Relaxed structures from a DFT study of these cases:
- Ge in place of one Ru atom 0.2 Å below the Ru/Si-terminated CsCl-type RuSi(110) surface
- Ge in place of one Ru atom 2.2 Å below the Ru/Si-terminated CsCl-type RuSi(110) surface
- Ge in place of one Ru atom 4.2 Å below the Ru/Si-terminated CsCl-type RuSi(110) surface

They can include metastable forms, forms that only their symmetry keeps from distorting, and reference structures, such as a clean host or a free molecule. Many lattices were held, and may come from another functional. Learned potentials proposed many of the starting structures, and made any amorphous part.

A slab (1 Ge, 35 Ru and 36 Si atoms), relaxed in rev-vdW-DF2 with the first 24 atoms held:
72
Lattice="8.7915 0 0 -2.9305 8.2887 0 0 0 23.9" pbc="T T F"
Ru 4.396 0 5.5
Si 1.954 0.691 5.5
Ru -0.488 1.381 5.5
Si 5.861 2.072 5.5
Ru 3.419 2.763 5.5
Si 0.977 3.454 5.5
Ru -1.465 4.144 5.5
Si 4.884 4.835 5.5
Ru 2.442 5.526 5.5
Si 0 6.216 5.5
Ru -2.442 6.907 5.5
Si 3.907 7.598 5.5
Si 0 0 7.572
Ru 6.349 0.691 7.572
Si 3.907 1.381 7.572
Ru 1.465 2.072 7.572
Si -0.977 2.763 7.572
Ru 5.373 3.454 7.572
Si 2.93 4.144 7.572
Ru 0.488 4.835 7.572
Si -1.954 5.526 7.572
Ru 4.396 6.216 7.572
Si 1.954 6.907 7.572
Ru -0.489 7.598 7.572
Ru 4.412 0.007 9.643
Si 1.955 0.694 9.641
Ru 8.297 1.38 9.631
Si 5.86 2.073 9.642
Ru 3.423 2.765 9.632
Si 0.978 3.446 9.64
Ru 7.313 4.142 9.646
Si 4.878 4.834 9.642
Ru 2.438 5.527 9.639
Si -0.001 6.222 9.625
Ru -2.44 6.907 9.636
Si 3.913 7.601 9.642
Si 0.014 0.014 11.742
Ru 6.386 0.71 11.739
Si 3.894 1.386 11.746
Ru 1.461 2.074 11.673
Si -0.971 2.756 11.728
Ru 5.333 3.441 11.736
Si 2.924 4.131 11.731
Ru 0.471 4.837 11.699
Si 6.831 5.528 11.708
Ru 4.397 6.221 11.707
Si 1.962 6.908 11.71
Ru -0.465 7.6 11.693
Ru 7.299 4.118 13.745
Ru 2.433 5.509 13.735
Ru -2.405 6.907 13.726
Ru 1.494 8.287 13.746
Si 1.991 0.608 13.836
Ru -0.359 1.417 13.809
Ru 3.287 2.697 13.806
Si 0.951 3.504 13.755
Si 4.875 4.834 13.818
Si 0.011 6.183 13.828
Si 3.927 7.611 13.818
Si 5.853 2.065 13.851
Ru 4.426 6.248 15.733
Ru 6.464 0.713 15.768
Ru 5.224 3.452 15.763
Ru 0.482 4.742 15.765
Ru -0.416 7.501 15.766
Si 4.039 1.268 15.88
Si 7.576 2.899 15.943
Si -2.877 8.189 15.882
Si 2.95 4.378 15.962
Si 6.813 5.499 16.034
Si 2.008 6.902 16.048
Ge 1.413 2.211 16.129

A slab (1 Ge, 35 Ru and 36 Si atoms), relaxed in rev-vdW-DF2 with the first 24 atoms held:
72
Lattice="8.7915 0 0 -2.9305 8.2887 0 0 0 23.9" pbc="T T F"
Ru 4.396 0 5.5
Si 1.954 0.691 5.5
Ru -0.488 1.381 5.5
Si 5.861 2.072 5.5
Ru 3.419 2.763 5.5
Si 0.977 3.454 5.5
Ru -1.465 4.144 5.5
Si 4.884 4.835 5.5
Ru 2.442 5.526 5.5
Si 0 6.216 5.5
Ru -2.442 6.907 5.5
Si 3.907 7.598 5.5
Si 0 0 7.572
Ru 6.349 0.691 7.572
Si 3.907 1.381 7.572
Ru 1.465 2.072 7.572
Si -0.977 2.763 7.572
Ru 5.373 3.454 7.572
Si 2.93 4.144 7.572
Ru 0.488 4.835 7.572
Si -1.954 5.526 7.572
Ru 4.396 6.216 7.572
Si 1.954 6.907 7.572
Ru -0.489 7.598 7.572
Ru 4.402 0.002 9.629
Si 1.952 0.701 9.64
Ru 8.294 1.376 9.623
Si 5.862 2.07 9.643
Ru 3.432 2.767 9.629
Si 0.978 3.447 9.649
Ru 7.323 4.142 9.635
Si 4.883 4.835 9.645
Ru 2.443 5.526 9.636
Ru 6.345 6.904 9.636
Si 3.909 7.599 9.643
Si 0 6.218 9.659
Si 0.024 0.011 11.729
Ru 6.362 0.693 11.708
Si 3.89 1.374 11.73
Ru 1.463 2.072 11.656
Si -0.963 2.768 11.73
Ru 5.371 3.451 11.72
Si 2.915 4.135 11.735
Ru 0.479 4.831 11.699
Si -1.951 5.521 11.718
Ru 4.389 6.21 11.718
Si 1.958 6.904 11.719
Ru -0.472 7.602 11.685
Ru 4.411 0.006 13.743
Ru -0.419 1.407 13.743
Ru 3.342 2.728 13.742
Ru -2.411 6.926 13.718
Si 5.867 2.063 13.833
Ru -1.452 4.149 13.768
Si 4.9 4.836 13.81
Ru 2.39 5.508 13.757
Si -0.013 6.261 13.768
Si 3.9 7.594 13.825
Si 0.993 3.394 13.941
Si 1.928 0.766 14.012
Ru 4.418 6.201 15.73
Ru 6.444 0.692 15.769
Ru 5.289 3.425 15.751
Ru 0.465 4.834 15.827
Ru -0.447 7.556 15.776
Si 3.976 1.291 15.875
Si 7.699 2.802 15.917
Si 2.957 4.209 15.907
Si -2.876 8.219 15.876
Si 6.81 5.475 15.995
Si 2.017 6.895 16
Ge 1.044 3.308 17.624

A slab (1 Ge, 35 Ru and 36 Si atoms), relaxed in rev-vdW-DF2 with the first 24 atoms held:
72
Lattice="8.7915 0 0 -2.9305 8.2887 0 0 0 23.9" pbc="T T F"
Ru 4.396 0 5.5
Si 1.954 0.691 5.5
Ru -0.488 1.381 5.5
Si 5.861 2.072 5.5
Ru 3.419 2.763 5.5
Si 0.977 3.454 5.5
Ru -1.465 4.144 5.5
Si 4.884 4.835 5.5
Ru 2.442 5.526 5.5
Si 0 6.216 5.5
Ru -2.442 6.907 5.5
Si 3.907 7.598 5.5
Si 0 0 7.572
Ru 6.349 0.691 7.572
Si 3.907 1.381 7.572
Ru 1.465 2.072 7.572
Si -0.977 2.763 7.572
Ru 5.373 3.454 7.572
Si 2.93 4.144 7.572
Ru 0.488 4.835 7.572
Si -1.954 5.526 7.572
Ru 4.396 6.216 7.572
Si 1.954 6.907 7.572
Ru -0.489 7.598 7.572
Ru 4.396 0 9.646
Si 1.955 0.689 9.637
Ru -0.478 1.379 9.638
Si 5.864 2.072 9.636
Ru 3.419 2.762 9.643
Si 0.978 3.453 9.635
Ru -1.466 4.144 9.642
Si 4.883 4.835 9.635
Ru 2.442 5.526 9.643
Si -0.003 6.215 9.637
Ru 6.34 6.909 9.638
Si 3.906 7.599 9.637
Ru 6.365 0.703 11.714
Si 3.913 1.376 11.718
Ru 1.479 2.082 11.73
Si -0.963 2.74 11.682
Ru 5.405 3.466 11.718
Si 2.931 4.143 11.716
Ru 0.455 4.82 11.719
Si 6.824 5.547 11.683
Ru 4.383 6.206 11.729
Si 1.949 6.911 11.718
Ru -0.503 7.583 11.713
Si -2.93 8.288 11.754
Ru -0.481 1.411 13.746
Ru 6.343 6.878 13.747
Ru 1.466 8.286 13.732
Si 1.967 0.694 13.84
Si 5.845 1.97 13.829
Ru 3.499 2.782 13.758
Si 1.089 3.397 13.835
Si 4.777 4.887 13.834
Ru 2.365 5.502 13.756
Si 0.018 6.313 13.829
Si 3.897 7.59 13.84
Ge -1.462 4.142 13.982
Ru 5.574 3.506 15.716
Ru 0.297 4.777 15.718
Ru 6.353 0.679 15.781
Ru 1.515 2.09 15.782
Ru 4.348 6.189 15.781
Ru -0.491 7.602 15.781
Si 2.928 4.143 15.932
Si 3.954 1.434 15.964
Si 1.91 6.852 15.963
Si 5.862 8.282 15.99
Si -0.859 2.47 16.303
Si 6.725 5.81 16.306

A slab (1 Ge, 35 Ru and 36 Si atoms), relaxed in rev-vdW-DF2 with the first 24 atoms held:
72
Lattice="8.7915 0 0 -2.9305 8.2887 0 0 0 23.9" pbc="T T F"
Ru 4.396 0 5.5
Si 1.954 0.691 5.5
Ru -0.488 1.381 5.5
Si 5.861 2.072 5.5
Ru 3.419 2.763 5.5
Si 0.977 3.454 5.5
Ru -1.465 4.144 5.5
Si 4.884 4.835 5.5
Ru 2.442 5.526 5.5
Si 0 6.216 5.5
Ru -2.442 6.907 5.5
Si 3.907 7.598 5.5
Si 0 0 7.572
Ru 6.349 0.691 7.572
Si 3.907 1.381 7.572
Ru 1.465 2.072 7.572
Si -0.977 2.763 7.572
Ru 5.373 3.454 7.572
Si 2.93 4.144 7.572
Ru 0.488 4.835 7.572
Si -1.954 5.526 7.572
Ru 4.396 6.216 7.572
Si 1.954 6.907 7.572
Ru -0.489 7.598 7.572
Ru 4.404 0.004 9.618
Si 1.949 0.689 9.646
Ru 8.298 1.383 9.62
Si 5.872 2.071 9.639
Ru 3.425 2.766 9.63
Si 0.969 3.446 9.639
Ru -1.465 4.145 9.641
Si 4.89 4.848 9.639
Ru 2.431 5.521 9.622
Si -0.011 6.225 9.638
Ru -2.438 6.904 9.621
Si 3.913 7.598 9.645
Ru 6.355 0.701 11.69
Si 3.89 1.371 11.708
Ru 1.443 2.072 11.677
Ru 5.39 3.467 11.723
Si 2.93 4.154 11.714
Ru 0.475 4.842 11.718
Ru 4.393 6.212 11.668
Si 1.966 6.927 11.703
Ru -0.475 7.601 11.672
Si -2.926 8.282 11.697
Si -1.004 2.852 11.796
Si -1.93 5.461 11.821
Ru 4.393 0.012 13.717
Ru 8.279 1.441 13.706
Ru 3.382 2.778 13.685
Ru 2.46 5.551 13.712
Ru -2.448 6.944 13.659
Si 1.978 0.698 13.799
Si 5.874 2.12 13.793
Si 0.912 3.477 13.792
Si 4.962 4.818 13.829
Si -0.046 6.155 13.821
Si 3.899 7.581 13.798
Ru 6.346 0.691 15.72
Ru 1.466 2.074 15.724
Ru 5.308 3.368 15.741
Ru 0.537 4.812 15.731
Ru 4.47 6.225 15.744
Ru -0.538 7.564 15.745
Si 7.802 2.78 15.794
Si 2.945 4.184 15.831
Si 1.986 6.912 15.846
Si 8.749 0.116 15.879
Si 3.859 1.291 15.886
Ge 6.9 5.256 16.25
Si -2.389 7.074 17.756

A slab (1 Ge, 35 Ru and 36 Si atoms), relaxed in rev-vdW-DF2 with the first 24 atoms held:
72
Lattice="8.7915 0 0 -2.9305 8.2887 0 0 0 23.9" pbc="T T F"
Ru 4.396 0 5.5
Si 1.954 0.691 5.5
Ru -0.488 1.381 5.5
Si 5.861 2.072 5.5
Ru 3.419 2.763 5.5
Si 0.977 3.454 5.5
Ru -1.465 4.144 5.5
Si 4.884 4.835 5.5
Ru 2.442 5.526 5.5
Si 0 6.216 5.5
Ru -2.442 6.907 5.5
Si 3.907 7.598 5.5
Si 0 0 7.572
Ru 6.349 0.691 7.572
Si 3.907 1.381 7.572
Ru 1.465 2.072 7.572
Si -0.977 2.763 7.572
Ru 5.373 3.454 7.572
Si 2.93 4.144 7.572
Ru 0.488 4.835 7.572
Si -1.954 5.526 7.572
Ru 4.396 6.216 7.572
Si 1.954 6.907 7.572
Ru -0.489 7.598 7.572
Si 1.94 0.72 9.596
Si 5.864 2.074 9.641
Si 4.881 4.833 9.641
Si 0.014 6.187 9.597
Ru -2.436 6.909 9.647
Si 3.907 7.598 9.634
Ru 1.459 8.286 9.646
Ru 8.301 1.377 9.654
Ru 3.419 2.758 9.652
Si 0.977 3.453 9.665
Ru -1.466 4.149 9.652
Ru 2.445 5.53 9.655
Si 8.692 0.034 11.741
Ru 6.319 0.691 11.725
Si 3.939 1.459 11.74
Ru 1.466 2.047 11.715
Ru 5.372 3.453 11.73
Ru 0.488 4.858 11.715
Si 6.806 5.448 11.74
Ru 4.426 6.216 11.726
Si 2.053 6.873 11.741
Si -0.972 2.764 11.753
Si 2.926 4.142 11.753
Ge -0.489 7.599 11.847
Ru -2.365 6.935 13.712
Ru 1.39 8.26 13.712
Ru -0.486 1.378 13.768
Ru 3.397 2.751 13.768
Ru -1.444 4.155 13.768
Ru 2.439 5.528 13.768
Si 5.85 2.066 13.875
Si 0.977 3.453 13.912
Si 4.894 4.841 13.875
Si 3.907 7.598 13.874
Si 1.92 0.771 14.019
Si 0.033 6.137 14.018
Ru 6.312 0.679 15.788
Ru 5.372 3.454 15.797
Ru 4.433 6.228 15.789
Ru 1.439 2.099 15.883
Ru 0.513 4.809 15.882
Ru -0.487 7.598 15.852
Si 8.773 0.024 16.023
Si 3.893 1.405 16.026
Si 7.786 2.753 16.044
Si 2.958 4.155 16.045
Si -1.94 5.503 16.027
Si 1.972 6.883 16.024
